Relaxed crystal structures

ThGeN (P21/m), relaxed in r2SCAN:
{"group": "P2_1/m", "cell": {"a": 4.163, "b": 4.07, "c": 7.51, "beta": 105.42}, "sites": [["Th", "2e", 0.1742, 0.25, 0.3433], ["Ge", "2e", 0.4259, 0.25, 0.9085], ["N", "2e", 0.747, 0.25, 0.4966]]}
